Relaxed structures: Pm-3m TbZn(111) on Fm-3m CoSi2(111)

4 cells of TbZn(111) on 7 of CoSi2(111), with [1-10] along [2-31]; the film is strained by −1.0% and −1.0% in the plane and +0.9% along its normal. The learned potential PET-MAD placed the film on the substrate, for up to three pairs of terminations. DFT then relaxed up to 6 Å on each side of the interface, with the rest of the substrate held and the rest of the film rigid, and the same atoms of each slab alone.

The interface (28 Co, 56 Si, 24 Tb and 24 Zn atoms), relaxed in r2SCAN+rVV10:
132
Lattice="-1.8766 9.7513 0 -7.5065 -6.5009 0 0 0 38.4" pbc="T T F"
Si -7.512 -4.333 7.605
Si -5.635 -1.082 7.605
Si -1.882 -1.083 7.605
Si -7.512 2.168 7.605
Si -3.759 2.168 7.605
Si -5.635 5.418 7.605
Si -1.882 5.418 7.605
Co -5.634 -3.252 8.222
Co -7.511 -0.002 8.222
Co -3.757 -0.002 8.222
Co -0.004 -0.002 8.222
Co -5.634 3.248 8.222
Co -1.881 3.248 8.222
Co -3.757 6.499 8.222
Si -7.51 -2.167 8.999
Si -3.757 -2.167 8.999
Si -5.634 1.083 8.999
Si -1.881 1.083 8.999
Si -7.51 4.333 8.999
Si -3.757 4.333 8.999
Si -1.881 7.584 8.999
Si -5.633 -3.249 10.523
Si -7.509 0.002 10.523
Si -3.756 0.001 10.523
Si -0.003 0.001 10.523
Si -5.633 3.252 10.523
Si -1.879 3.252 10.523
Si -3.756 6.502 10.523
Co -7.513 -2.167 11.296
Co -3.76 -2.167 11.296
Co -5.637 1.084 11.296
Co -1.883 1.084 11.296
Co -7.513 4.334 11.296
Co -3.76 4.334 11.296
Co -1.883 7.585 11.296
Si -7.51 -4.333 12.062
Si -5.633 -1.083 12.062
Si -1.88 -1.083 12.062
Si -7.51 2.168 12.062
Si -3.757 2.168 12.062
Si -5.633 5.418 12.062
Si -1.88 5.418 12.062
Si -7.497 -2.174 13.596
Si -3.755 -2.169 13.593
Si -5.638 1.084 13.602
Si -1.87 1.085 13.598
Si -7.511 4.335 13.593
Si -3.756 4.33 13.595
Si -1.877 7.588 13.597
Co -1.872 5.418 14.342
Co -7.494 -4.335 14.37
Co -5.625 -1.085 14.362
Co -1.874 -1.075 14.356
Co -7.518 2.18 14.367
Co -3.754 2.161 14.354
Co -5.639 5.41 14.355
Si -5.624 -3.24 15.149
Si -7.502 0.013 15.104
Si -3.754 0.001 15.133
Si -1.875 3.248 15.103
Si -5.63 3.251 15.133
Si -3.766 6.506 15.092
Si -0.013 0.008 15.153
Si -7.472 -4.347 16.633
Si -5.598 -1.088 16.638
Si -1.895 -1.082 16.625
Si -3.758 2.14 16.623
Si -7.503 2.203 16.63
Si -5.653 5.411 16.624
Si -1.865 5.409 16.595
Co -7.501 0.043 17.401
Co -1.84 3.225 17.404
Co -3.779 6.467 17.377
Co -5.593 -3.255 17.483
Co -3.744 -0.016 17.487
Co -0.012 0.035 17.506
Co -5.639 3.226 17.457
Si -7.514 -2.124 17.932
Si -3.715 4.316 17.915
Si -1.904 7.578 17.913
Si -5.604 1.045 18.105
Si -1.93 1.115 18.119
Si -7.487 4.325 18.141
Si -3.719 -2.155 18.205
Zn -0.997 -0.537 19.761
Zn -3.017 6.608 19.797
Zn -6.965 -0.847 19.887
Zn -2.683 3.37 19.87
Tb -7.403 -4.059 19.98
Tb -7.612 2.02 19.974
Tb -5.435 5.12 20.024
Tb -3.881 0.181 20.398
Zn -1.646 5.347 21.474
Zn -4.974 -2.504 21.656
Zn -5.346 2.519 21.797
Zn -0.933 0.463 21.974
Tb -3.653 7.507 22.488
Tb -6.584 -0.286 22.706
Tb -2.656 2.855 22.721
Tb -7.487 4.382 22.723
Zn -7.364 -3.099 23.497
Zn -3.61 0.068 23.497
Zn -8.495 1.8 23.647
Zn -4.683 4.88 23.603
Tb -4.612 -2.587 24.66
Tb -5.532 2.236 24.744
Tb -0.914 0.641 24.805
Tb -1.815 5.507 24.76
Zn -6.502 -0.443 25.698
Zn -2.748 2.807 25.698
Zn -7.44 4.432 25.698
Zn -3.687 7.683 25.698
Tb -7.441 -3.154 26.704
Tb -3.688 0.097 26.704
Tb -8.379 1.722 26.704
Tb -4.626 4.972 26.704
Zn -4.624 -2.609 27.782
Zn -0.871 0.641 27.782
Zn -5.562 2.266 27.782
Zn -1.809 5.516 27.782
Tb -6.503 -0.446 28.807
Tb -2.75 2.805 28.807
Tb -7.442 4.43 28.807
Tb -3.688 7.68 28.807
Zn -7.443 -3.154 29.858
Zn -3.69 0.096 29.858
Zn -8.381 1.721 29.858
Zn -4.628 4.972 29.858
Tb -4.631 -2.611 30.784
Tb -0.878 0.639 30.784
Tb -5.569 2.265 30.784
Tb -1.816 5.515 30.784

The strained slab of Pm-3m TbZn(111) alone (24 Tb and 24 Zn atoms), relaxed in r2SCAN+rVV10:
48
Lattice="-1.8766 9.7513 0 -7.5065 -6.5009 0 0 0 25.6" pbc="T T F"
Zn -1.808 5.516 7.218
Zn -6.624 -0.484 7.515
Zn -2.714 2.901 7.512
Zn -3.615 7.58 7.522
Tb -3.7 0.072 8.187
Tb -7.391 -3.218 8.279
Tb -8.357 1.773 8.26
Tb -4.7 4.95 8.277
Zn -4.613 -2.59 9.255
Zn -0.929 0.596 9.26
Zn -5.542 2.201 9.277
Zn -1.817 5.495 9.659
Tb -6.491 -0.461 10.41
Tb -2.758 2.762 10.395
Tb -7.449 4.419 10.424
Tb -3.704 7.679 10.411
Zn -3.692 0.09 11.315
Zn -4.576 4.966 11.345
Zn -7.481 -3.123 11.352
Zn -8.399 1.655 11.356
Tb -4.623 -2.609 12.436
Tb -0.891 0.616 12.436
Tb -5.563 2.237 12.436
Tb -1.819 5.497 12.531
Zn -6.509 -0.462 13.432
Zn -2.756 2.789 13.432
Zn -7.447 4.414 13.432
Zn -3.694 7.664 13.432
Tb -7.448 -3.172 14.439
Tb -3.695 0.078 14.439
Tb -8.387 1.703 14.439
Tb -4.633 4.954 14.439
Zn -4.631 -2.628 15.516
Zn -0.878 0.622 15.516
Zn -5.57 2.247 15.516
Zn -1.816 5.498 15.516
Tb -6.511 -0.464 16.541
Tb -2.757 2.786 16.541
Tb -7.449 4.411 16.541
Tb -3.696 7.662 16.541
Zn -7.45 -3.173 17.592
Zn -3.697 0.078 17.592
Zn -8.389 1.703 17.592
Zn -4.636 4.953 17.592
Tb -4.638 -2.63 18.518
Tb -0.885 0.621 18.518
Tb -5.577 2.246 18.518
Tb -1.824 5.497 18.518

The interface (28 Co, 56 Si, 24 Tb and 24 Zn atoms), relaxed in r2SCAN+rVV10:
132
Lattice="-1.8766 9.7513 0 -7.5065 -6.5009 0 0 0 36" pbc="T T F"
Si -7.512 -4.333 6.564
Si -5.635 -1.082 6.564
Si -1.882 -1.083 6.564
Si -7.512 2.168 6.564
Si -3.759 2.168 6.564
Si -5.635 5.418 6.564
Si -1.882 5.418 6.564
Co -5.634 -3.252 7.181
Co -7.511 -0.002 7.181
Co -3.757 -0.002 7.181
Co -0.004 -0.002 7.181
Co -5.634 3.248 7.181
Co -1.881 3.248 7.181
Co -3.757 6.499 7.181
Si -7.51 -2.167 7.958
Si -3.757 -2.167 7.958
Si -5.634 1.083 7.958
Si -1.881 1.083 7.958
Si -7.51 4.333 7.958
Si -3.757 4.333 7.958
Si -1.881 7.584 7.958
Si -5.633 -3.249 9.482
Si -7.509 0.002 9.482
Si -3.756 0.001 9.482
Si -0.003 0.001 9.482
Si -5.633 3.252 9.482
Si -1.879 3.252 9.482
Si -3.756 6.502 9.482
Co -7.513 -2.167 10.254
Co -3.76 -2.167 10.254
Co -5.637 1.084 10.254
Co -1.883 1.084 10.254
Co -7.513 4.334 10.254
Co -3.76 4.334 10.254
Co -1.883 7.585 10.254
Si -7.51 -4.333 11.021
Si -5.633 -1.083 11.021
Si -1.88 -1.083 11.021
Si -7.51 2.168 11.021
Si -3.757 2.168 11.021
Si -5.633 5.418 11.021
Si -1.88 5.418 11.021
Si -3.768 -2.162 12.549
Si -7.507 4.339 12.547
Si -3.754 4.34 12.55
Si -1.872 7.588 12.55
Si -7.503 -2.18 12.551
Si -5.625 1.096 12.554
Si -1.852 1.07 12.552
Co -7.487 -4.334 13.347
Co -5.652 -1.075 13.326
Co -1.873 -1.101 13.321
Co -7.516 2.181 13.321
Co -3.722 2.174 13.305
Co -5.636 5.426 13.326
Co -1.868 5.421 13.298
Si -3.753 0.001 14.036
Si -5.621 -3.225 14.121
Si -7.515 0.032 14.099
Si -0.018 0.004 14.113
Si -5.621 3.251 14.058
Si -1.851 3.259 14.09
Si -3.758 6.492 14.088
Si -1.849 5.424 15.534
Si -7.461 -4.331 15.599
Si -5.631 -1.056 15.593
Si -1.882 -1.107 15.588
Si -3.723 2.133 15.559
Si -7.532 2.203 15.572
Si -5.646 5.416 15.584
Co -3.748 -0.021 16.346
Co -5.621 3.218 16.342
Co -7.582 0.101 16.432
Co -1.757 3.271 16.422
Co -3.759 6.389 16.404
Co -5.586 -3.212 16.48
Co -0.033 0.021 16.453
Si -3.664 4.18 16.898
Si -7.404 -1.991 17.035
Si -5.586 1.043 17.031
Si -7.498 4.331 17.007
Si -3.658 -2.16 17.112
Si -1.949 1.106 17.063
Si -2.075 7.601 17.092
Zn -1.889 5.39 18.343
Tb -7.485 -4.127 18.688
Tb -7.603 2.111 18.654
Tb -5.45 5.1 18.693
Zn -0.883 -0.177 19.058
Tb -3.795 -0.017 19.096
Zn -5.151 -2.51 19.34
Zn -5.359 2.133 20.181
Tb -2.724 3.254 20.174
Tb -3.447 7.098 20.229
Tb -7.16 -0.674 20.325
Tb -7.623 4.361 20.993
Zn -8.493 1.537 21.721
Zn -4.745 4.799 21.729
Zn -7.712 -3.289 21.806
Zn -4.134 0.3 21.859
Tb -1.23 0.424 22.251
Tb -4.723 -2.552 22.354
Tb -2.064 5.476 22.847
Tb -5.863 2.249 22.882
Zn -2.961 2.684 23.39
Zn -6.706 -0.524 23.488
Zn -3.935 7.626 23.648
Zn -7.812 4.493 23.8
Tb -7.713 -3.194 24.737
Tb -3.959 0.057 24.737
Tb -8.651 1.682 24.737
Tb -4.898 4.932 24.737
Zn -4.896 -2.651 25.776
Zn -1.143 0.6 25.776
Zn -5.834 2.225 25.776
Zn -2.081 5.475 25.776
Tb -6.776 -0.487 26.778
Tb -3.022 2.764 26.778
Tb -7.714 4.389 26.778
Tb -3.961 7.639 26.778
Zn -7.714 -3.193 27.943
Zn -3.961 0.057 27.943
Zn -8.652 1.683 27.943
Zn -4.899 4.933 27.943
Tb -4.898 -2.653 28.9
Tb -1.145 0.597 28.9
Tb -5.837 2.222 28.9
Tb -2.083 5.473 28.9
Zn -6.775 -0.486 29.535
Zn -3.022 2.764 29.535
Zn -7.714 4.39 29.535
Zn -3.96 7.64 29.535

The strained slab of Pm-3m TbZn(111) alone (24 Tb and 24 Zn atoms), relaxed in r2SCAN+rVV10:
48
Lattice="-1.8766 9.7513 0 -7.5065 -6.5009 0 0 0 24" pbc="T T F"
Tb -7.665 -3.241 6.619
Tb -3.925 0.002 6.619
Tb -8.604 1.629 6.619
Tb -4.862 4.881 6.619
Zn -1.103 0.549 7.542
Zn -2.043 5.425 7.547
Zn -4.854 -2.701 7.554
Zn -5.793 2.177 7.554
Tb -6.731 -0.518 8.629
Tb -2.969 2.73 8.622
Tb -7.672 4.356 8.627
Tb -3.908 7.611 8.623
Zn -7.661 -3.212 9.603
Zn -3.909 0.037 9.599
Zn -8.599 1.662 9.603
Zn -4.846 4.911 9.596
Tb -4.842 -2.67 10.666
Tb -1.094 0.582 10.667
Tb -5.782 2.209 10.667
Tb -2.034 5.458 10.667
Zn -6.724 -0.507 11.655
Zn -2.97 2.745 11.654
Zn -7.663 4.37 11.656
Zn -3.908 7.622 11.656
Tb -7.664 -3.219 12.665
Tb -3.911 0.031 12.665
Tb -8.602 1.656 12.665
Tb -4.849 4.907 12.665
Zn -4.847 -2.676 13.705
Zn -1.094 0.574 13.705
Zn -5.786 2.199 13.705
Zn -2.032 5.45 13.705
Tb -6.727 -0.512 14.707
Tb -2.974 2.738 14.707
Tb -7.665 4.363 14.707
Tb -3.912 7.614 14.707
Zn -7.665 -3.218 15.872
Zn -3.912 0.032 15.872
Zn -8.604 1.657 15.872
Zn -4.85 4.907 15.872
Tb -4.85 -2.679 16.828
Tb -1.097 0.572 16.828
Tb -5.788 2.197 16.828
Tb -2.035 5.447 16.828
Zn -6.727 -0.511 17.464
Zn -2.974 2.739 17.464
Zn -7.665 4.364 17.464
Zn -3.912 7.615 17.464
